Relaxed structures from a DFT study of the aqueous equilibrium [Zr(OH)2(H2O)6]²⁺ + HF ⇌ [ZrF(OH)(H2O)6]²⁺ + H2O

They can include metastable forms and fragments. Learned potentials proposed many of the starting structures.

A dissolved species (14 H, 8 O and 1 Zr atoms, charge +2, singlet), relaxed in B3LYP-D4 in a continuum of water:
23
pbc="F F F"
Zr 0.223 -0.288 -0.033
O -2.123 -0.742 -0.132
O -0.779 0.805 1.726
O 1.259 1.843 0.272
O 0.131 -1.821 -1.32
O -0.401 -1.888 1.523
O 1.736 0.173 -1.728
O 1.872 -0.754 1.009
O -0.771 1.186 -1.491
H -1.496 0.38 2.227
H -0.493 -2.549 -1.191
H 2.716 -0.313 0.839
H -0.23 1.836 -1.968
H -2.738 -0.071 0.207
H 0.316 -2.493 1.774
H 1.669 1.968 1.144
H 2.487 0.738 -1.482
H -1.018 1.742 1.634
H -1.591 1.637 -1.232
H 2.106 -0.622 -2.146
H -1.164 -2.438 1.28
H -2.442 -0.971 -1.02
H 0.733 2.643 0.108

A dissolved species (12 H, 7 O and 1 Zr atoms, charge +2, singlet), relaxed in B3LYP-D4 in a continuum of water:
20
pbc="F F F"
Zr 0.172 -0.605 -0.019
O 1.446 -0.314 1.847
O -1.079 0.417 1.731
O -1.133 -2.026 0.28
O 1.656 -1.867 -0.331
O 0.372 -0.511 -2.269
O -1.714 0.515 -1.082
O 0.883 1.558 -0.262
H 1.22 -0.726 -2.692
H 2.606 -1.73 -0.462
H 2.402 -0.472 1.782
H -2.037 0.278 1.654
H -1.996 1.334 -0.641
H -2.078 -2.034 0.498
H 0.997 2.117 0.525
H -2.509 -0.04 -1.132
H -0.961 1.375 1.841
H -0.057 0.19 -2.787
H 0.496 2.123 -0.952
H 1.316 0.418 2.472

A dissolved species (10 H, 6 O and 1 Zr atoms, charge +2, singlet), relaxed in B3LYP-D4 in a continuum of water:
17
pbc="F F F"
Zr 0.213 0.039 -0.574
O -0.853 1.981 -0.687
O 0.618 0.809 1.537
O 1.841 0.696 -1.342
O 1.253 -1.769 0.171
O -1.538 -0.804 0.599
O -0.703 -0.729 -2.115
H -1.8 2.046 -0.475
H -0.431 2.802 -0.38
H -0.033 1.371 1.991
H 0.971 0.197 2.206
H 2.733 0.994 -1.556
H 2.218 -1.817 0.275
H 0.853 -2.382 0.811
H -1.606 -0.843 1.567
H -2.175 -1.439 0.232
H -1.561 -1.152 -2.261

A dissolved species (14 H, 8 O and 1 Zr atoms, charge +2, singlet), relaxed in B3LYP-D4 in a continuum of water:
23
pbc="F F F"
Zr 0.385 -0.146 0.019
O -1.434 0.22 1.388
O 0.903 -1.323 -1.911
O -1.374 -1.645 -0.597
O 2.165 0.524 -0.612
O 0.899 -1.849 0.941
O 1.261 0.443 2.085
O -0.78 0.813 -1.717
O 0.216 2.211 0.394
H -2.193 -1.277 -0.966
H -1.473 1.466 -1.521
H 1.089 -0.174 2.815
H 0.755 -2.71 0.524
H 0.512 -2.209 -1.988
H -2.325 0.224 1.002
H 2.642 1.211 -0.124
H 0.684 2.753 -0.262
H -1.65 -2.247 0.114
H 1.856 -1.418 -2.071
H -0.668 2.603 0.481
H -1.417 0.921 2.06
H 1.051 1.335 2.407
H -1.104 0.274 -2.458

A dissolved species (12 H, 7 O and 1 Zr atoms, charge +2, singlet), relaxed in B3LYP-D4 in a continuum of water:
20
pbc="F F F"
Zr 0.204 -0.559 -0.067
O 1.464 -0.365 1.799
O -1.024 0.426 1.696
O -1.029 -2.042 0.266
O 1.784 -1.67 -0.517
O 0.335 -0.473 -2.329
O -1.762 0.472 -1.09
O 0.888 1.62 -0.306
H 1.193 -0.57 -2.775
H 2.374 -2.159 0.077
H 2.434 -0.4 1.756
H -1.974 0.225 1.676
H -1.875 1.41 -0.861
H -1.959 -2.085 0.537
H 0.996 2.177 0.483
H -2.59 0.039 -0.827
H -0.96 1.394 1.768
H -0.201 0.161 -2.835
H 0.483 2.181 -0.989
H 1.22 0.217 2.539

A dissolved species with 12 outer waters (38 H, 20 O and 1 Zr atoms, charge +2, singlet), relaxed in B3LYP-D4 in a continuum of water:
59
pbc="F F F"
Zr 1.139 -0.256 -0.519
O -1.185 -0.516 -0.749
O 0.265 0.425 1.411
O 2.349 1.686 0.25
O 0.941 -1.561 -2.122
O 0.47 -2.195 0.528
O 2.781 0.367 -2.025
O 2.796 -1.057 0.39
O 0.316 1.551 -1.573
H -0.5 -0.025 1.87
H 0.54 -2.413 -1.896
H 3.654 -0.65 0.207
H 0.949 2.224 -1.915
H -1.838 -0.006 -0.215
H 0.937 -2.398 1.369
H 2.978 1.455 0.952
H 2.818 1.318 -2.271
H 0.208 1.396 1.589
H -0.459 2.042 -1.175
H 2.839 -0.151 -2.866
H -0.486 -2.411 0.672
H -1.465 -0.47 -1.691
H 1.765 2.379 0.639
O -3.234 4.708 -1.685
H -3.16 5.612 -1.339
H -3.034 4.793 -2.631
O 2.191 -2.232 2.69
H 2.747 -3.005 2.867
H 2.612 -1.752 1.924
O 2.363 3.041 -2.581
H 2.337 3.394 -3.484
H 2.786 3.729 -2.042
O -1.639 2.902 -0.377
H -2.207 3.556 -0.851
H -2.238 2.26 0.067
O 2.668 -1.371 -4.12
H 1.93 -1.61 -3.497
H 2.233 -1.025 -4.914
O -1.289 -0.71 -3.515
H -1.149 0.146 -3.947
H -0.392 -0.992 -3.214
O -2.978 0.837 0.86
H -2.686 0.44 1.707
H -3.917 0.618 0.769
O 0.353 3.13 1.404
H 0.278 3.768 2.128
H -0.422 3.268 0.802
O -1.692 -0.742 2.775
H -1.888 -1.574 2.284
H -1.08 -1.002 3.507
O -1.902 -5.402 2.324
H -2.723 -5.716 2.736
H -1.661 -6.102 1.697
O -2.052 -2.943 1.17
H -2.764 -2.919 0.513
H -2.057 -3.854 1.558
O 0.259 -1.499 4.54
H 0.595 -0.783 5.1
H 0.995 -1.705 3.917

A dissolved species with 12 outer waters (38 H, 20 O and 1 Zr atoms, charge +2, singlet), relaxed in B3LYP-D4 in a continuum of water:
59
pbc="F F F"
Zr 0.18 -0.598 -0.095
O -2.135 -0.805 -0.251
O -0.703 0.353 1.759
O 1.072 1.48 0.227
O 0.149 -2.134 -1.44
O -0.589 -2.405 1.241
O 1.923 -0.286 -1.631
O 1.792 -1.153 1.07
O -0.575 0.777 -1.79
H -1.361 -0.133 2.316
H -0.408 -2.907 -1.237
H 2.654 -0.77 0.822
H 0.068 1.465 -2.091
H -2.577 0.074 -0.274
H 0.152 -2.954 1.605
H 1.638 1.721 1.011
H 2.783 -0.061 -1.198
H -0.967 1.304 1.731
H -1.394 1.267 -1.534
H 2.057 -1.131 -2.09
H -1.136 -3.028 0.701
H -2.498 -1.31 -1.023
H 1.33 2.033 -0.545
O 4.078 0.17 -0.044
H 4.215 1.057 0.325
H 4.965 -0.173 -0.234
O -2.784 1.832 -0.608
H -3.572 2.282 -0.945
H -2.451 2.362 0.153
O -0.91 -1.793 -3.895
H -0.418 -1.85 -3.031
H -0.879 -0.855 -4.135
O 0.347 5.29 -2.417
H -0.605 5.323 -2.6
H 0.457 5.814 -1.607
O 1.927 -0.254 3.632
H 2.681 -0.71 4.034
H 1.824 -0.665 2.735
O -3.076 -2.301 -2.321
H -2.421 -2.116 -3.042
H -3.958 -2.169 -2.699
O 1.706 -3.623 2.044
H 1.963 -2.719 1.72
H 1.851 -3.603 3.002
O -1.891 -4.001 -0.53
H -2.476 -3.591 -1.206
H -1.929 -4.96 -0.66
O -2.214 -1.344 3.222
H -3.151 -1.409 2.985
H -1.753 -1.958 2.609
O 2.553 2.085 2.364
H 2.372 1.302 2.944
H 2.203 2.848 2.847
O 1.276 2.742 -2.16
H 2.032 2.643 -2.758
H 0.953 3.672 -2.264
O -1.526 2.95 1.568
H -2.025 3.331 2.308
H -0.819 3.588 1.379

A dissolved species with 12 outer waters (34 H, 18 O and 1 Zr atoms, charge +2, singlet), relaxed in B3LYP-D4 in a continuum of water:
53
pbc="F F F"
Zr -1.03 -0.219 -1.385
O -1.873 1.801 -1.587
O 0.362 0.936 -0.026
O 0.204 0.059 -2.885
O 0.151 -1.932 -0.599
O -2.188 -0.372 0.605
O -2.43 -1.3 -2.179
H -2.378 2.131 -0.798
H -1.177 2.495 -1.817
H 0.059 1.49 0.736
H 1.155 0.409 0.26
H 0.984 0.66 -2.889
H 1.066 -1.661 -0.322
H -0.224 -2.412 0.19
H -1.646 -0.355 1.433
H -2.781 -1.162 0.709
H -3.162 -1.942 -2.012
O 0.032 3.505 -2.227
H 0.209 4.151 -1.525
H 0.867 2.985 -2.318
O -3.443 -2.718 1.058
H -2.566 -3.052 1.357
H -4.032 -2.784 1.826
O -3.06 2.269 0.782
H -3.955 2.597 0.959
H -3.092 1.292 0.872
O -4.312 -3.15 -1.519
H -4.099 -3.09 -0.559
H -5.232 -2.855 -1.595
O 2.029 -1.076 3.092
H 1.089 -0.783 3.106
H 2.487 -0.485 3.707
O 2.254 1.9 -2.67
H 2.93 1.587 -2.019
H 2.753 2.156 -3.461
O -0.628 2.323 2.062
H -0.256 3.149 2.406
H -1.535 2.529 1.736
O -0.78 -3.032 1.669
H -0.294 -3.785 2.041
H -0.607 -2.282 2.268
O 4.102 0.896 -0.887
H 4.53 1.574 -0.34
H 4.834 0.468 -1.4
O 6 -0.355 -2.391
H 6.611 0.249 -2.843
H 6.577 -0.955 -1.891
O -0.662 -0.272 2.914
H -0.593 0.707 2.802
H -1.183 -0.401 3.722
O 2.366 -0.778 0.402
H 2.449 -0.86 1.383
H 3.119 -0.251 0.046

A dissolved species with 12 outer waters (34 H, 18 O and 1 Zr atoms, charge +2, singlet), relaxed in B3LYP-D4 in a continuum of water:
53
pbc="F F F"
Zr 0.039 -0.09 -1.277
O -1.609 1.374 -0.968
O 0.989 1.102 0.495
O 1.002 1.184 -2.471
O 1.736 -1.38 -0.984
O -0.97 -1.112 0.401
O -0.963 -1.082 -2.65
H -1.603 1.858 -0.094
H -1.653 2.028 -1.709
H 0.335 1.72 0.912
H 1.31 0.515 1.234
H 1.746 1.74 -2.171
H 2.663 -1.007 -1.152
H 1.785 -2.007 -0.203
H -1.055 -0.746 1.329
H -0.979 -2.108 0.453
H -1.477 -0.68 -3.397
O -0.783 -3.768 0.366
H -0.879 -3.895 -0.619
H -1.44 -4.341 0.79
O 4.063 -0.3 -1.444
H 3.882 0.645 -1.213
H 4.755 -0.59 -0.829
O -1.217 2.582 -3.356
H -1.151 3.504 -3.648
H -0.295 2.264 -3.208
O -1.749 4.686 2.738
H -2.541 5.126 2.392
H -1.042 5.342 2.634
O -1.049 -0.064 2.829
H -0.096 -0.223 3.003
H -1.558 -0.522 3.541
O -1.21 2.317 1.47
H -1.321 1.584 2.118
H -1.408 3.168 1.929
O 3.128 2.199 -0.876
H 2.44 1.972 -0.21
H 3.582 2.989 -0.549
O -1.031 -3.792 -2.305
H -1.007 -2.82 -2.496
H -0.271 -4.164 -2.778
O 1.658 -0.565 2.5
H 1.728 -1.47 2.115
H 2.454 -0.434 3.036
O 1.688 -2.966 1.131
H 0.828 -3.423 0.96
H 2.358 -3.66 1.228
O -2.574 -1.297 4.742
H -2.481 -0.907 5.626
H -2.375 -2.239 4.87
O -2.341 0.328 -4.532
H -2.052 0.219 -5.451
H -1.988 1.204 -4.253

A dissolved species (1 F, 11 H, 6 O and 1 Zr atoms, charge +2, singlet), relaxed in B3LYP-D4 in a continuum of water:
19
pbc="F F F"
Zr -0.318 0.518 0.3
F -0.277 1.94 1.664
O 0.11 0.123 -1.956
O -0.673 -0.521 2.265
O 1.018 2.132 -0.533
O 1.695 -0.546 0.484
O -2.096 0.943 -0.324
O -0.955 -1.711 -0.043
H -0.623 -0.287 -2.444
H 0.901 -0.402 -2.169
H -0.663 -1.489 2.351
H -0.382 -0.136 3.108
H 1.557 2.031 -1.335
H 1.48 2.745 0.063
H 2.364 -0.451 -0.215
H 1.734 -1.47 0.784
H -2.756 0.675 -0.98
H -1.803 -1.826 -0.505
H -0.314 -2.268 -0.518

A dissolved species (1 F, 13 H, 7 O and 1 Zr atoms, charge +2, singlet), relaxed in B3LYP-D4 in a continuum of water:
22
pbc="F F F"
Zr -0.357 -0.265 0.175
F -2.327 -0.378 0.065
O -0.903 0.098 -2.123
O 1.577 -0.466 -1.034
O -0.563 -2.255 -0.98
O -1.179 0.791 2.062
O -0.378 1.988 -0.231
O 0.042 -1.725 1.461
O 1.402 0.668 1.414
H -0.273 0.581 -2.683
H -1.767 0.516 -2.269
H 1.574 -0.857 -1.923
H 2.217 0.264 -1.049
H 0.04 -2.974 -0.729
H -0.56 -2.2 -1.95
H -2.01 0.421 2.404
H -0.569 0.852 2.816
H -0.21 2.629 0.48
H 0.03 2.344 -1.037
H 0.261 -1.544 2.387
H 1.848 1.463 1.078
H 2.105 0.047 1.666

A dissolved species (1 F, 9 H, 5 O and 1 Zr atoms, charge +2, singlet), relaxed in B3LYP-D4 in a continuum of water:
16
pbc="F F F"
Zr 0.636 -0.11 -0.221
F 1.538 0.044 -1.942
O -0.166 -2.122 -0.562
O 0.882 1.975 0.408
O -0.979 -0.088 1.364
O -1.117 0.646 -1.428
O 2.042 -0.726 0.898
H 0.038 -2.882 0.01
H -1.022 -2.29 -0.994
H 0.248 2.679 0.185
H 1.355 2.239 1.217
H -1.322 0.752 1.713
H -1.726 -0.708 1.327
H -2.02 0.774 -1.096
H -1.117 0.849 -2.378
H 2.73 -1.032 1.501

A dissolved species (1 F, 11 H, 6 O and 1 Zr atoms, charge +2, singlet), relaxed in B3LYP-D4 in a continuum of water:
19
pbc="F F F"
Zr 0.363 0.094 -0.555
F 1.491 -0.709 -1.959
O -0.159 -1.697 0.746
O -1.854 0.63 -0.043
O 2.383 -0.204 0.392
O 0.437 1.066 1.578
O -1.059 -0.893 -1.996
O 0.474 1.91 -1.194
H 2.529 -0.112 1.348
H 0.2 2.82 -1.01
H 0.182 -1.777 1.653
H -2.016 -0.973 -1.85
H -0.197 0.707 2.222
H -1.988 1.551 0.237
H -1.058 -2.066 0.75
H 3.022 -0.848 0.045
H -2.285 0.082 0.635
H -0.777 -1.61 -2.588
H 0.312 2.03 1.59

A dissolved species with 12 outer waters (1 F, 37 H, 19 O and 1 Zr atoms, charge +2, singlet), relaxed in B3LYP-D4 in a continuum of water:
58
pbc="F F F"
Zr -0.584 -1.101 0.418
F -2.5 -1.656 0.525
O -1.726 -0.27 -1.538
O 1.02 -0.669 -1.071
O -0.646 -2.832 -1.107
O -1.376 -0.601 2.538
O -0.777 1.177 0.537
O 0.078 -2.767 1.396
O 1.285 -0.407 1.542
H -1.353 0.585 -1.863
H -2.679 -0.067 -1.327
H 0.975 -0.852 -2.044
H 1.738 0.003 -0.96
H 0.141 -3.428 -1.07
H -0.871 -2.68 -2.052
H -2.225 -0.121 2.46
H -0.851 -0.106 3.219
H -0.364 1.707 1.273
H -0.632 1.678 -0.305
H 0.418 -2.663 2.299
H 1.728 0.471 1.507
H 1.465 -0.802 2.432
O -4.283 0.397 -0.943
H -4.581 1.16 -1.463
H -4.136 0.747 -0.033
O 1.066 -0.949 -3.766
H 1.731 -1.567 -4.106
H 0.188 -1.36 -3.952
O 2.959 1.235 -1.22
H 3.83 0.863 -1.428
H 2.59 1.554 -2.08
O 1.568 1.728 -3.501
H 1.403 0.795 -3.779
H 1.794 2.224 -4.302
O -1.424 -1.977 -3.618
H -2.164 -2.285 -4.162
H -1.772 -1.272 -3.022
O -3.404 1.213 1.561
H -2.536 1.437 1.163
H -3.705 2.019 2.005
O 2.684 1.974 1.364
H 2.85 1.863 0.396
H 3.551 1.954 1.795
O 0.003 0.788 4.424
H -0.536 1.092 5.169
H 0.168 1.58 3.857
O -0.606 2.186 -1.949
H 0.179 2.137 -2.551
H -1.148 2.929 -2.254
O 1.469 -4.342 -0.285
H 2.335 -3.955 -0.483
H 1.118 -3.815 0.481
O 1.459 -1.515 3.975
H 1.028 -0.73 4.38
H 2.327 -1.588 4.401
O 0.352 2.66 2.477
H 1.272 2.623 2.119
H 0.104 3.596 2.519

A dissolved species with 12 outer waters (1 F, 37 H, 19 O and 1 Zr atoms, charge +2, singlet), relaxed in B3LYP-D4 in a continuum of water:
58
pbc="F F F"
Zr -1.062 -0.874 0.51
F -2.941 -1.628 0.629
O -1.857 -0.709 -1.709
O 0.587 -0.459 -0.898
O -0.835 -2.922 -0.632
O -1.993 -0.195 2.546
O -1.856 1.195 0.207
O -0.134 -2.215 1.736
O 0.422 0.455 1.604
H -1.615 0.152 -2.12
H -2.836 -0.808 -1.797
H 0.688 -1.034 -1.695
H 1.491 -0.107 -0.685
H -0.413 -3.555 -0.03
H -0.269 -2.902 -1.442
H -2.82 -0.676 2.709
H -1.4 -0.396 3.313
H -1.827 1.917 0.882
H -1.61 1.602 -0.671
H -0.001 -1.955 2.667
H 0.58 1.4 1.319
H 1.317 0.087 1.811
O 3.356 -2.35 -1.393
H 4.15 -2.871 -1.586
H 3.045 -2.646 -0.5
O 2.97 -0.427 1.988
H 2.917 -1.397 1.805
H 3.453 -0.324 2.821
O 3.123 0.355 -0.661
H 3.251 0.251 0.308
H 3.409 -0.508 -1.036
O -1.072 1.883 -2.234
H -0.118 2.11 -2.161
H -1.509 2.605 -2.745
O 2.372 -2.928 1.1
H 1.408 -2.75 1.296
H 2.589 -3.762 1.542
O -1.742 3.371 1.819
H -2.421 4.034 1.616
H -1.769 3.265 2.784
O 0.908 2.987 0.941
H 1.064 2.974 -0.03
H 0.013 3.351 1.084
O -0.156 -1.009 4.37
H -0.419 -1.401 5.218
H 0.54 -0.369 4.588
O -2.413 3.835 -3.625
H -2.249 3.815 -4.581
H -2.187 4.741 -3.36
O 0.955 -2.45 -2.651
H 0.933 -2.467 -3.619
H 1.901 -2.543 -2.374
O 1.606 2.503 -1.713
H 2.118 3.142 -2.231
H 2.234 1.787 -1.472
O -4.532 -1.255 -1.518
H -5.117 -0.486 -1.438
H -4.228 -1.441 -0.605

A dissolved species with 12 outer waters (1 F, 35 H, 18 O and 1 Zr atoms, charge +2, singlet), relaxed in B3LYP-D4 in a continuum of water:
55
pbc="F F F"
Zr -0.984 1.153 1.271
F -1.017 2.745 2.459
O -0.914 0.69 -0.974
O -0.737 0.331 3.317
O 0.154 2.762 0.164
O 1.13 0.123 1.161
O -2.923 1.295 0.998
O -1.512 -1.162 1.148
H -1.552 0.092 -1.454
H -0.003 0.485 -1.307
H -0.637 -0.643 3.488
H -0.136 0.819 3.957
H 0.29 2.632 -0.788
H 1.025 3.141 0.519
H 1.47 0.053 0.218
H 1.151 -0.774 1.533
H -3.518 0.624 0.605
H -2.408 -1.3 0.742
H -0.871 -1.69 0.608
O 1.979 -1.644 -3.352
H 1.113 -2.11 -3.276
H 2.648 -2.333 -3.22
O -0.732 -2.348 3.575
H 0.124 -2.787 3.448
H -1.12 -2.288 2.678
O 0.963 1.637 4.872
H 1.721 1.672 4.239
H 1.282 1.118 5.626
O 2.788 1.662 2.812
H 3.657 1.258 2.956
H 2.295 1.038 2.233
O -2.518 -0.928 -2.367
H -2.882 -0.529 -3.194
H -1.889 -1.637 -2.641
O -0.518 -2.759 -2.838
H -0.726 -3.642 -3.181
H -0.285 -2.887 -1.886
O -3.903 -1.144 -0.081
H -4.595 -1.819 -0.033
H -3.541 -1.164 -1.004
O 1.717 0.22 -1.395
H 1.912 -0.469 -2.079
H 2.324 0.98 -1.547
O 3.382 2.446 -1.528
H 4.323 2.225 -1.617
H 3.199 3.043 -2.271
O 2.504 3.623 0.882
H 2.952 3.266 0.083
H 2.742 3 1.607
O -3.602 0.256 -4.595
H -2.95 0.547 -5.253
H -4.198 -0.331 -5.088
O 0.267 -2.71 -0.213
H 1.142 -2.292 -0.27
H 0.416 -3.546 0.257

A dissolved species with 12 outer waters (1 F, 35 H, 18 O and 1 Zr atoms, charge +2, singlet), relaxed in B3LYP-D4 in a continuum of water:
55
pbc="F F F"
Zr 0.231 0.132 0.599
F 0.079 1.326 2.193
O 0.508 0.305 -1.609
O 0.155 -1.276 2.288
O 2.008 1.471 0.359
O 1.97 -1.319 0.171
O -1.572 0.918 0.14
O -1.032 -1.787 -0.252
H -0.089 0.719 -2.284
H 1.382 0.071 -2.017
H 0.166 -2.266 2.207
H -0.525 -1.061 3.008
H 1.895 2.24 -0.273
H 2.354 1.851 1.212
H 2.527 -1.04 -0.594
H 1.7 -2.259 -0.016
H -2.138 0.549 -0.575
H -1.569 -1.511 -1.032
H -0.45 -2.535 -0.521
O -3.225 0.802 2.348
H -4.028 0.342 2.061
H -2.658 0.859 1.539
O 0.889 -3.719 -0.307
H 1.219 -4.461 -0.834
H 0.629 -4.072 0.577
O -1.681 -0.661 4.048
H -2.168 -1.448 4.335
H -2.313 -0.155 3.472
O 3.028 -0.346 -2.197
H 3.378 0.562 -2.405
H 3.275 -0.914 -2.941
O -1.132 3.266 -1.259
H -1.703 4.005 -1.001
H -1.33 2.526 -0.632
O -1.224 1.465 -3.295
H -0.952 1.73 -4.186
H -1.301 2.29 -2.76
O -0.102 -3.967 2.182
H -1.085 -3.896 2.086
H 0.07 -4.486 2.983
O 3.708 2.229 -2.656
H 2.922 2.709 -2.312
H 3.762 2.467 -3.594
O 1.589 3.484 -1.33
H 1.852 4.348 -0.978
H 0.598 3.49 -1.345
O -2.653 -0.514 -2.033
H -2.288 0.121 -2.689
H -3.565 -0.7 -2.299
O 2.581 2.314 2.848
H 1.636 2.14 3.017
H 2.693 3.267 2.986
O -2.629 -3.187 1.582
H -3.205 -3.788 1.086
H -2.19 -2.631 0.899
